Relaxed structures from a DFT study of these cases:
- interstitial Ar in RuAl (Pm-3m)
- a neutral Al vacancy in RuAl (Pm-3m); reconstructed, with one Ru atom moved from its own site to a site of Al
- Ar trapped at a vacancy of Al in RuAl (Pm-3m)
- a neutral Ru vacancy in RuAl (Pm-3m)
- Ar trapped at a vacancy of Ru in RuAl (Pm-3m)
- Ar migration by the interstitial mechanism in RuAl (Pm-3m)

They can include metastable forms, forms that only their symmetry keeps from distorting, and reference structures, such as a clean host or a free molecule. Many lattices were held, and may come from another functional. Learned potentials proposed many of the starting structures, and made any amorphous part.

A supercell (54 Al, 1 Ar and 54 Ru atoms), relaxed in r2SCAN:
109
Lattice="8.9562 0 8.9562 0 8.9562 8.9562 -8.9562 0 8.9562" pbc="T T T"
Ru 0.053 0 3.005
Ru 2.807 0.001 3.629
Al -1.499 1.485 4.479
Al 1.328 1.667 4.568
Ru -3.01 0 5.943
Ru -5.943 0 5.96
Ru -0.016 0 5.986
Ru 3.016 0 5.991
Ru 5.947 0 6
Ru -0.044 3.022 6.023
Ru 2.985 2.991 5.995
Al -4.367 1.609 7.428
Al -1.496 1.473 7.458
Al 1.476 1.5 7.47
Al 4.491 1.521 7.489
Al -1.49 4.507 7.461
Al 1.498 4.485 7.464
Ru -6.141 0.001 8.327
Ru -8.904 0 8.938
Ru -2.996 0.001 8.938
Ru 2.978 0 8.94
Ru -5.987 2.929 8.935
Ru -2.911 3.057 8.906
Ru 0.003 0.001 8.965
Ru 5.97 0.001 8.968
Ru 0.01 2.987 8.962
Ru 2.972 2.986 8.964
Ru 5.97 2.974 8.968
Ru -0.047 5.933 8.952
Ru -2.986 5.983 8.968
Al -1.482 1.494 10.449
Al 1.491 1.486 10.449
Al 4.467 1.489 10.449
Al 7.471 1.471 10.45
Al -7.616 1.62 10.449
Al -4.229 1.891 10.445
Al 4.458 4.442 10.45
Al -4.499 4.514 10.45
Al 1.506 4.496 10.45
Al 1.339 7.337 10.449
Al -1.485 7.486 10.45
Al -1.488 4.482 10.45
Ru 0.003 0.001 11.935
Ru 5.97 0.001 11.931
Ru 0.011 2.987 11.937
Ru 2.972 2.985 11.935
Ru 5.969 2.974 11.932
Ru 8.909 3.024 11.946
Ru -0.048 5.933 11.946
Ru -2.987 5.983 11.932
Ru -2.996 0.001 11.961
Ru 2.978 0.001 11.958
Ru -5.988 2.927 11.964
Ru -2.913 3.055 11.991
Ru 6.044 5.902 11.992
Ru 2.968 6.029 11.964
Al -1.497 1.473 13.441
Al 1.477 1.499 13.43
Al 4.489 1.519 13.412
Al -7.458 4.472 13.435
Al -4.496 4.48 13.429
Al -1.49 4.505 13.437
Al 1.498 4.485 13.435
Al 4.46 4.477 13.429
Al 7.466 4.452 13.437
Al -4.467 7.438 13.412
Al -1.499 7.472 13.435
Al -4.368 1.608 13.472
Al 1.329 7.29 13.524
Al 4.588 7.349 13.472
Ru -0.016 0 14.912
Ru -0.042 3.02 14.877
Ru 2.986 2.991 14.905
Ru 5.985 3.01 14.9
Ru -2.971 5.947 14.9
Ru 8.914 5.937 14.877
Ru -5.971 5.966 14.905
Ru -2.971 3.01 14.955
Ru -0.044 5.936 14.979
Ru 5.985 5.947 14.955
Ru 2.985 5.966 14.951
Al 1.331 1.663 16.332
Al -7.625 7.294 16.332
Al -1.498 1.485 16.42
Al -4.496 4.476 16.426
Al -1.49 4.45 16.417
Al 1.498 4.472 16.42
Al 4.461 4.481 16.426
Al -4.368 7.349 16.384
Al 4.491 7.436 16.445
Al -1.496 7.484 16.414
Al 1.476 7.457 16.426
Al 7.458 7.472 16.421
Ru -0.047 3.024 17.909
Ru -2.911 5.9 17.862
Ru -5.988 6.028 17.892
Ru 0.01 5.97 17.918
Ru 2.972 5.971 17.92
Al -1.488 4.474 19.406
Al 1.506 4.461 19.406
Al -4.227 7.065 19.401
Al -1.482 7.464 19.406
Al 1.491 7.471 19.406
Al 4.467 7.468 19.406
Ar -5.421 8.953 19.415
Ru 0.011 5.97 20.893
Ru 2.972 5.972 20.892
Al -1.497 7.484 22.397
Al 1.477 7.458 22.386

A supercell (54 Al, 1 Ar and 54 Ru atoms), relaxed in r2SCAN:
109
Lattice="8.9562 0 8.9562 0 8.9562 8.9562 -8.9562 0 8.9562" pbc="T T T"
Al -1.479 1.5 4.456
Al 1.36 1.496 4.635
Ru -2.982 0.008 5.958
Ru -0.043 0.003 6.017
Ru 6.013 0.003 6.018
Ru -0.043 2.995 6.019
Al -4.479 1.498 7.446
Al -1.49 1.501 7.455
Al 1.514 1.5 7.454
Al 4.456 1.5 7.454
Al -1.468 4.49 7.458
Al 1.499 4.485 7.463
Ru 2.985 0.012 8.949
Ru -2.918 3.039 8.878
Ru 2.985 2.987 8.95
Ru -0.024 5.95 8.937
Ru 0.009 0.018 8.953
Ru 5.961 0.018 8.953
Ru 0.01 2.983 8.956
Ru 5.96 2.983 8.955
Ru 2.985 5.947 8.972
Al -7.854 1.487 10.192
Al -4.089 1.487 10.193
Al -4.359 4.521 10.326
Al 1.371 7.437 10.325
Al 1.472 4.46 10.438
Al 4.498 4.461 10.437
Al -1.461 1.501 10.469
Al 1.497 1.498 10.452
Al 4.473 1.498 10.452
Al 7.43 1.501 10.469
Al -1.494 4.48 10.468
Al -1.494 7.474 10.467
Ar -5.972 1.53 11.417
Ru 0 0.014 11.948
Ru 5.969 0.013 11.948
Ru 0.002 2.986 11.948
Ru 2.985 2.997 11.946
Ru 5.968 2.986 11.948
Ru -2.985 6.002 11.936
Ru 0 5.955 11.937
Ru 2.985 5.985 11.911
Ru 5.97 5.955 11.937
Ru -8.89 3.011 11.956
Ru -3.052 3.011 11.956
Ru 0.061 8.945 11.954
Ru -5.971 3.669 12.112
Ru 2.985 8.322 12.089
Al -1.507 1.5 13.412
Al 1.492 1.499 13.435
Al 4.477 1.499 13.435
Al -1.5 4.484 13.418
Al 1.488 4.477 13.441
Al 4.481 4.477 13.441
Al 7.47 4.484 13.418
Al -4.472 7.478 13.445
Al -1.485 7.471 13.418
Al -4.346 1.496 13.591
Al -7.645 4.57 13.602
Al -4.297 4.57 13.602
Al 1.323 7.391 13.594
Al 4.647 7.391 13.594
Ru -0.004 0.008 14.915
Ru 2.985 0.013 14.92
Ru -5.971 3.009 14.872
Ru -0.002 2.991 14.914
Ru 2.985 2.986 14.919
Ru 5.972 2.991 14.914
Ru -5.971 5.99 14.936
Ru 2.985 5.962 14.934
Ru 2.985 8.947 14.872
Ru -2.943 2.995 14.975
Ru -0.034 5.926 14.961
Ru 6.004 5.926 14.961
Ru -2.948 6.031 14.965
Ru 8.918 6.031 14.965
Al -1.496 1.502 16.411
Al 1.492 1.498 16.402
Al -4.485 4.485 16.42
Al -1.518 4.49 16.414
Al 1.514 4.493 16.418
Al 4.456 4.493 16.418
Al -7.442 7.461 16.416
Al -4.5 7.461 16.416
Al -1.463 7.462 16.413
Al 1.499 7.47 16.418
Al 4.471 7.469 16.418
Al 7.433 7.462 16.413
Ru -0.069 3.039 17.834
Ru -2.912 8.912 17.828
Ru 8.881 8.912 17.828
Ru 2.985 3.006 17.919
Ru -2.962 5.95 17.893
Ru -0.023 6.004 17.892
Ru 2.985 6.011 17.929
Ru 5.993 6.004 17.892
Ru -5.971 8.944 17.918
Al 1.373 4.521 19.282
Al -4.358 7.437 19.282
Al -1.493 4.48 19.424
Al -1.492 7.474 19.423
Al 1.464 7.5 19.389
Al 4.506 7.5 19.388
Ru -0.002 6.002 20.893
Ru 2.985 5.994 20.857
Ru -3.048 8.945 20.91
Ru 2.985 8.954 20.905
Al -1.501 7.471 22.374
Al 1.485 7.478 22.401

A supercell (54 Al, 1 Ar and 54 Ru atoms), relaxed in r2SCAN:
109
Lattice="8.9562 0 8.9562 0 8.9562 8.9562 -8.9562 0 8.9562" pbc="T T T"
Al -1.502 1.492 4.499
Al 1.493 1.493 4.652
Ru -2.974 2.99 5.964
Ru -0.015 3.001 6.002
Ru 3.002 3 6.002
Ru -0.004 5.96 5.964
Al -4.452 1.494 7.398
Al -1.503 1.492 7.475
Al 1.493 1.492 7.48
Al 4.489 1.492 7.475
Al -1.498 4.483 7.481
Al 1.494 4.488 7.475
Ru -3.008 0 8.957
Ru 5.992 0 8.957
Ar -7.458 1.47 8.963
Ru -3.007 2.984 8.957
Ru -0.005 2.99 8.957
Ru 2.991 2.99 8.957
Ru -2.986 5.971 8.957
Ru 0.001 5.991 8.957
Al -1.503 1.492 10.439
Al 1.493 1.492 10.434
Al 4.489 1.492 10.439
Al -1.498 4.483 10.432
Al 1.494 4.488 10.438
Al 4.484 4.483 10.432
Al -4.452 1.494 10.516
Al 7.439 1.494 10.514
Al -4.441 4.515 10.485
Al -1.532 7.423 10.489
Al 1.492 7.437 10.516
Al -7.465 1.503 11.138
Ru -2.974 2.99 11.95
Ru -0.014 3 11.913
Ru 3.001 3 11.912
Ru 5.961 2.99 11.949
Ru -5.966 5.981 11.95
Ru -2.987 5.971 11.943
Ru -0.004 5.96 11.949
Ru 2.991 5.96 11.95
Ru 5.974 5.968 11.943
Ru -2.996 8.952 11.949
Ru -5.916 3.039 12.002
Ru 8.903 3.04 12.003
Ru -0.05 8.906 11.998
Ru 3.036 8.906 11.997
Al 1.493 1.492 13.265
Al -1.502 1.492 13.414
Al 4.488 1.492 13.415
Al -1.516 4.502 13.41
Al 1.494 4.488 13.414
Al 4.502 4.502 13.411
Al -4.455 7.441 13.414
Al -4.468 1.492 13.455
Al -7.463 4.488 13.456
Al -4.453 4.502 13.459
Al 7.44 4.502 13.46
Al -1.515 7.44 13.457
Al 4.502 7.44 13.456
Al 1.493 7.454 13.454
Ru -2.995 2.99 14.92
Ru -0.053 3.039 14.867
Ru 3.038 3.038 14.868
Ru -5.966 5.96 14.92
Ru -2.982 5.969 14.926
Ru -0.004 5.981 14.92
Ru 2.99 5.981 14.92
Ru 5.97 5.97 14.926
Ru -5.921 8.907 14.873
Ru -2.974 8.952 14.919
Ru 5.961 8.952 14.92
Ru -0.015 8.941 14.957
Ru 3.001 8.941 14.957
Al 1.49 1.503 15.739
Al -1.517 1.494 16.355
Al -4.472 4.483 16.438
Al -1.527 4.513 16.387
Al 1.492 4.502 16.355
Al 4.515 4.515 16.384
Al -7.464 7.437 16.354
Al -4.436 7.423 16.377
Al 7.424 7.423 16.38
Al -1.497 7.458 16.438
Al 1.493 7.453 16.431
Al 4.483 7.458 16.438
Ru -2.964 2.984 17.913
Ru -0.11 3.097 17.912
Ru 3.1 3.102 17.913
Ru 0.001 5.95 17.913
Ru 2.985 5.948 17.913
Ru -5.97 5.993 17.913
Ru -2.983 5.97 17.913
Ru -5.841 8.828 17.912
Ru 8.83 8.833 17.912
Ru -0.005 8.951 17.913
Ru 2.991 8.95 17.913
Al -1.527 4.513 19.439
Al -4.436 7.422 19.448
Al -1.497 7.458 19.389
Al 1.493 7.453 19.395
Al 4.483 7.458 19.388
Al 1.493 4.502 19.471
Ru -0.004 5.981 20.906
Ru -0.014 8.941 20.87
Ru 3.001 8.941 20.87
Ru -2.974 8.952 20.906
Al -1.515 7.44 22.369
Al 1.493 7.454 22.372
Ru -0.05 8.906 23.828

A supercell (53 Al and 54 Ru atoms), relaxed in r2SCAN:
107
Lattice="8.9562 0 8.9562 0 8.9562 8.9562 -8.9562 0 8.9562" pbc="T T T"
Ru 0.001 0.001 2.974
Ru 2.965 0.021 3
Ru 0.019 2.965 3
Ru 1.647 1.646 4.328
Al -1.508 1.491 4.478
Ru 0.075 0.076 5.9
Ru -5.97 0 5.969
Ru -2.972 0.001 5.968
Ru -0.003 2.994 5.972
Ru 2.968 2.967 5.957
Ru -0.007 5.964 5.976
Al -4.469 1.483 7.46
Al -1.489 1.496 7.457
Al 1.492 1.491 7.477
Al 4.491 1.484 7.47
Al -1.507 4.483 7.474
Al 1.485 4.492 7.47
Ru 0 0.001 8.941
Ru 0.001 2.993 8.95
Ru 2.989 2.989 8.943
Ru -5.967 0.012 8.981
Ru 2.993 0 8.95
Ru 5.974 0 8.951
Ru -2.997 2.984 8.965
Ru 0 5.974 8.951
Ru -0.008 8.949 8.962
Al -7.462 1.493 10.435
Al -4.468 1.493 10.437
Al -1.49 1.485 10.441
Al 1.494 1.494 10.444
Al 4.479 1.498 10.447
Al 7.454 1.486 10.436
Al -4.472 4.484 10.445
Al -1.494 4.485 10.443
Al 1.498 4.479 10.447
Al 4.481 4.481 10.444
Al -1.507 7.449 10.448
Al 1.486 7.455 10.437
Ru -3.017 0.016 11.937
Ru 0.003 0.003 11.937
Ru 2.988 0.002 11.938
Ru 5.975 0.004 11.935
Ru -2.982 2.987 11.937
Ru 0.002 2.989 11.938
Ru 2.985 2.986 11.94
Ru 5.983 2.988 11.937
Ru -2.995 5.961 11.941
Ru 0.003 5.974 11.935
Ru 2.987 5.983 11.937
Ru 5.971 5.971 11.941
Al -4.469 1.493 13.431
Al -1.495 1.486 13.438
Al 1.494 1.494 13.431
Al 4.479 1.495 13.432
Al -7.462 4.489 13.432
Al -4.464 4.492 13.433
Al -1.493 4.486 13.441
Al 1.495 4.48 13.432
Al 4.478 4.479 13.428
Al 7.455 4.489 13.438
Al 1.491 7.448 13.432
Al -4.47 7.464 13.44
Al -1.486 7.47 13.428
Al 4.489 7.455 13.437
Ru -3.016 2.988 14.913
Ru 0 2.987 14.925
Ru 2.985 2.985 14.928
Ru 5.975 2.991 14.926
Ru -5.968 5.941 14.913
Ru -2.975 5.981 14.927
Ru 0.001 5.985 14.925
Ru 2.99 5.976 14.926
Ru 5.975 5.975 14.924
Ru 5.965 8.95 14.932
Ru 2.994 8.955 14.928
Al -1.49 1.502 16.416
Al 1.485 1.485 16.423
Al -4.453 4.503 16.435
Al -1.489 4.471 16.414
Al 1.483 4.487 16.417
Al 4.487 4.487 16.418
Al 4.483 7.449 16.43
Al -7.454 7.466 16.416
Al -4.485 7.467 16.414
Al -1.476 7.481 16.4
Al 1.495 7.468 16.414
Al 7.464 7.464 16.417
Ru -2.983 2.985 17.908
Ru 0.012 2.99 17.938
Ru 2.988 2.989 17.905
Ru -5.971 5.974 17.908
Ru -2.973 5.984 17.899
Ru -0.001 5.981 17.903
Ru 2.984 5.96 17.922
Ru 5.974 5.974 17.909
Ru -2.976 8.955 17.903
Al -1.511 4.501 19.384
Al 1.493 4.489 19.393
Al -4.456 7.446 19.384
Al -1.489 7.467 19.416
Al 1.484 7.466 19.398
Al 4.486 7.462 19.399
Ru 0.015 5.94 20.892
Ru 2.987 5.974 20.892
Al -1.49 7.466 22.374
Al 1.486 7.462 22.394
Ru -0.004 8.953 23.886

A supercell (53 Al, 1 Ar and 54 Ru atoms), relaxed in r2SCAN:
108
Lattice="8.9562 0 8.9562 0 8.9562 8.9562 -8.9562 0 8.9562" pbc="T T T"
Ru 2.965 0.002 3.003
Ru 0.002 2.965 3.003
Ru 1.578 1.578 4.405
Al -1.51 1.488 4.477
Ru 0.066 0.066 5.91
Ru -2.976 0.004 5.966
Ru -2.985 2.984 5.973
Ru -0.025 2.981 5.997
Ru 2.968 2.968 5.976
Al -4.469 1.47 7.463
Al -1.489 1.486 7.461
Al 1.488 1.488 7.483
Al 4.49 1.473 7.479
Al -1.503 4.474 7.472
Al 1.473 4.49 7.479
Ru 0.004 0.003 8.949
Ru 2.984 2.983 8.946
Ru 2.986 0 8.958
Ru 5.966 0 8.962
Ru -2.989 2.975 8.958
Ru 0 2.986 8.958
Ru 5.964 2.978 8.964
Ru 0.001 5.966 8.962
Ru 2.979 5.964 8.964
Al -4.345 1.339 10.317
Al -4.304 4.652 10.275
Al -7.578 1.379 10.377
Al -1.492 1.472 10.445
Al 7.447 1.476 10.444
Al -1.49 4.487 10.443
Al 1.476 7.447 10.444
Al 1.492 1.492 10.464
Al 4.465 1.492 10.461
Al 1.492 4.465 10.461
Al 4.473 4.473 10.454
Al -1.503 7.453 10.463
Ar -5.786 3.168 11.761
Ru -3.011 -0.001 11.947
Ru 5.966 0.004 11.943
Ru -2.982 2.989 11.938
Ru -0.029 2.981 11.945
Ru 5.974 2.981 11.944
Ru -2.991 5.965 11.95
Ru 0.004 5.965 11.943
Ru 2.982 5.974 11.944
Ru 5.96 5.96 11.949
Ru -0.019 8.936 11.944
Ru 2.978 2.978 11.95
Al -1.502 1.478 13.445
Al 1.497 1.496 13.43
Al 4.461 1.491 13.438
Al 1.491 4.461 13.438
Al 4.466 4.465 13.437
Al 7.448 4.486 13.447
Al 1.489 7.446 13.433
Al 4.486 7.448 13.447
Al -1.488 7.468 13.433
Al -4.405 1.374 13.547
Al -1.493 4.486 13.453
Al -7.582 4.551 13.547
Al -4.47 7.463 13.453
Al -4.342 4.614 13.586
Ru 0.001 0.001 14.925
Ru -3.013 2.978 14.93
Ru -0.004 2.98 14.933
Ru -5.978 5.943 14.93
Ru 0.005 5.98 14.922
Ru 2.984 5.971 14.929
Ru 5.967 5.967 14.923
Ru -5.976 8.952 14.933
Ru 2.98 2.979 14.96
Ru -2.938 6.018 14.978
Ru 8.922 5.989 14.962
Ru 2.981 8.931 14.953
Ru 5.99 8.921 14.963
Al -1.494 1.498 16.422
Al 1.476 1.476 16.431
Al -4.453 4.503 16.448
Al -1.493 4.458 16.419
Al 1.47 4.487 16.419
Al 4.49 4.49 16.415
Al -7.458 7.462 16.422
Al -4.498 7.463 16.419
Al -1.459 7.497 16.386
Al 1.486 7.467 16.417
Al 4.475 7.453 16.428
Al 7.479 7.479 16.405
Ru -0.003 2.979 17.935
Ru 2.989 2.989 17.907
Ru -2.977 5.979 17.906
Ru -0.051 6.016 17.868
Ru 2.976 5.967 17.914
Ru 6.03 6.029 17.854
Ru -2.94 8.905 17.868
Ru 8.921 8.921 17.897
Ru -5.977 8.953 17.935
Al 1.34 4.611 19.274
Al -1.521 4.499 19.389
Al -4.457 7.434 19.389
Al -1.492 7.463 19.434
Al 1.473 7.463 19.402
Al 4.487 7.466 19.399
Ru -0.001 5.945 20.903
Ru 2.989 5.973 20.895
Ru 2.981 8.927 20.901
Ru -0.001 8.955 20.903
Al -1.495 7.461 22.375
Al 1.479 7.454 22.401

A supercell (54 Al and 53 Ru atoms), relaxed in r2SCAN:
107
Lattice="8.9562 0 8.9562 0 8.9562 8.9562 -8.9562 0 8.9562" pbc="T T T"
Ru -2.973 0.001 2.974
Ru 0 0.002 2.99
Ru 2.973 0.001 2.973
Ru 0 2.973 2.974
Al -1.5 1.5 4.478
Al 1.5 1.5 4.478
Ru -5.983 0.001 5.983
Ru -2.982 0.001 5.974
Ru 0.001 0.001 5.97
Ru 2.983 0.001 5.974
Ru 5.984 0.001 5.984
Ru 0 2.983 5.973
Ru 0.001 5.984 5.983
Al -4.479 1.499 7.46
Al -1.49 1.491 7.467
Al 1.491 1.492 7.467
Al 4.48 1.499 7.46
Al -1.498 4.48 7.46
Al 1.499 4.48 7.46
Ru -5.973 0 8.957
Ru -2.987 0.001 8.957
Ru 0.001 0.001 8.957
Ru 2.988 0.001 8.957
Ru 5.974 0 8.956
Ru -5.984 2.974 8.956
Ru -2.981 2.982 8.956
Ru 0 2.989 8.956
Ru 2.982 2.982 8.957
Ru 5.984 2.974 8.956
Ru -2.972 5.985 8.956
Ru 0 5.974 8.957
Ru 2.972 5.985 8.957
Al -1.49 1.491 10.446
Al 1.491 1.492 10.446
Al -4.478 4.479 10.435
Al 4.479 4.479 10.435
Al -7.46 1.497 10.451
Al -4.479 1.499 10.453
Al 4.48 1.499 10.453
Al 7.459 1.497 10.452
Al -1.498 4.48 10.453
Al 1.499 4.48 10.454
Al -1.496 7.46 10.453
Al 1.496 7.46 10.453
Ru -2.982 0.001 11.939
Ru 0.001 0.001 11.943
Ru 2.983 0.001 11.939
Ru -5.966 2.991 11.945
Ru -2.987 2.988 11.943
Ru 0 2.984 11.94
Ru 2.988 2.988 11.943
Ru 5.966 2.992 11.946
Ru -5.969 5.97 11.943
Ru -2.991 5.966 11.946
Ru 0 5.984 11.93
Ru 2.991 5.966 11.946
Ru 5.97 5.97 11.943
Al -4.478 1.484 13.434
Al -1.5 1.5 13.435
Al 1.5 1.501 13.435
Al 4.479 1.484 13.435
Al -7.472 4.479 13.434
Al -4.478 4.479 13.434
Al -1.484 4.479 13.435
Al 1.484 4.479 13.435
Al 4.479 4.479 13.435
Al 7.473 4.479 13.434
Al -4.478 7.473 13.435
Al -1.499 7.457 13.434
Al 1.5 7.457 13.434
Al 4.479 7.473 13.434
Ru 0 0.002 14.924
Ru -5.969 2.988 14.926
Ru -2.991 2.992 14.924
Ru 0 2.974 14.94
Ru 2.991 2.992 14.924
Ru 5.969 2.988 14.927
Ru -5.965 5.966 14.923
Ru -2.986 5.97 14.927
Ru 0 5.975 14.93
Ru 2.987 5.97 14.926
Ru 5.965 5.966 14.923
Al -1.497 1.497 16.417
Al 1.497 1.498 16.417
Al -4.478 4.479 16.434
Al -1.498 4.478 16.416
Al 1.498 4.478 16.416
Al 4.478 4.479 16.434
Al -7.46 7.46 16.417
Al -4.479 7.459 16.416
Al -1.49 7.467 16.423
Al 1.491 7.467 16.423
Al 4.479 7.459 16.416
Al 7.46 7.46 16.416
Ru 0 2.984 17.913
Ru -2.981 5.976 17.913
Ru 0.001 5.97 17.913
Ru 2.981 5.976 17.913
Al -1.497 4.478 19.409
Al 1.498 4.477 19.41
Al -4.479 7.459 19.409
Al -1.49 7.467 19.402
Al 1.491 7.467 19.402
Al 4.48 7.459 19.409
Ru 0 5.975 20.896
Al -1.499 7.458 22.392
Al 1.5 7.457 22.392

A supercell (54 Al, 1 Ar and 53 Ru atoms), relaxed in r2SCAN:
108
Lattice="8.9562 0 8.9562 0 8.9562 8.9562 -8.9562 0 8.9562" pbc="T T T"
Ru -2.982 0.002 2.984
Ru 0.002 0.001 2.989
Ru 0.002 2.984 2.984
Al -1.504 1.507 4.479
Al 1.507 1.506 4.478
Ru -5.972 0.001 5.972
Ru -2.977 0.001 5.975
Ru 0.001 0.001 5.954
Ru 2.98 0.001 5.976
Ru -2.981 2.983 5.976
Ru 0.002 2.979 5.975
Ru 2.983 2.982 5.976
Al -4.476 1.504 7.458
Al -1.485 1.487 7.472
Al 1.487 1.486 7.473
Al 4.478 1.504 7.459
Al -1.502 4.477 7.458
Al 1.504 4.478 7.458
Ru -5.971 0.001 8.956
Ru -2.999 0.001 8.956
Ru 0.001 0.001 8.956
Ru 3.001 0.001 8.956
Ru 5.972 0.001 8.956
Ru -5.975 2.982 8.956
Ru -2.976 2.978 8.956
Ru 0.001 2.999 8.956
Ru 2.978 2.978 8.956
Ru -2.978 5.978 8.956
Ru 0 5.973 8.956
Ru 2.98 5.978 8.956
Ar -0.005 8.932 8.951
Al -1.485 1.487 10.44
Al 1.487 1.486 10.44
Al -4.477 4.479 10.425
Al 4.479 4.479 10.425
Al -4.476 1.504 10.454
Al 4.479 1.504 10.454
Al -1.502 4.477 10.454
Al 1.504 4.477 10.454
Al -7.34 1.617 10.569
Al 7.34 1.619 10.571
Al -1.621 7.335 10.577
Al 1.623 7.337 10.577
Ru -5.971 0.001 11.941
Ru -2.977 0.001 11.937
Ru 2.98 0.001 11.936
Ru -2.981 2.983 11.937
Ru 0.001 2.979 11.937
Ru 2.983 2.982 11.936
Ru 0.002 5.973 11.94
Ru 0.001 0.001 11.959
Ru -5.93 3.025 11.979
Ru 5.933 3.026 11.98
Ru -3.026 5.93 11.982
Ru 3.028 5.931 11.982
Al -4.477 1.482 13.434
Al -1.504 1.506 13.434
Al 1.507 1.506 13.434
Al 4.479 1.482 13.434
Al -7.474 4.479 13.434
Al -4.478 4.477 13.434
Al -1.48 4.479 13.434
Al 1.482 4.479 13.434
Al 4.479 4.477 13.434
Al 7.477 4.479 13.434
Al -4.477 7.477 13.434
Al -1.504 7.452 13.435
Al 1.507 7.452 13.435
Al 4.479 7.476 13.434
Ru -2.982 0.001 14.928
Ru 0.001 0.002 14.923
Ru -3.024 3.027 14.889
Ru 0.002 2.984 14.928
Ru 3.026 3.026 14.889
Ru -5.928 5.93 14.886
Ru 5.93 5.93 14.886
Ru -8.955 5.973 14.928
Ru -2.98 5.975 14.932
Ru 0.002 5.979 14.931
Ru 2.982 5.976 14.932
Al -1.616 1.62 16.297
Al 1.618 1.62 16.298
Al -7.332 7.336 16.292
Al 7.334 7.335 16.29
Al -4.477 4.479 16.444
Al -1.501 4.481 16.414
Al 1.504 4.481 16.414
Al 4.479 4.479 16.444
Al -4.476 7.454 16.414
Al -1.485 7.471 16.428
Al 1.487 7.472 16.429
Al 4.478 7.454 16.414
Ru -2.979 2.982 17.912
Ru 0.002 2.986 17.912
Ru -2.976 5.98 17.912
Ru 0.001 5.957 17.912
Ru 2.979 5.98 17.913
Al -1.501 4.48 19.41
Al 1.504 4.48 19.411
Al -4.476 7.454 19.41
Al -1.485 7.471 19.396
Al 1.487 7.472 19.396
Al 4.478 7.455 19.411
Ru -2.981 5.975 20.893
Ru 0.001 5.979 20.893
Ru 2.983 5.975 20.892
Al -1.504 7.452 22.39
Al 1.506 7.452 22.39
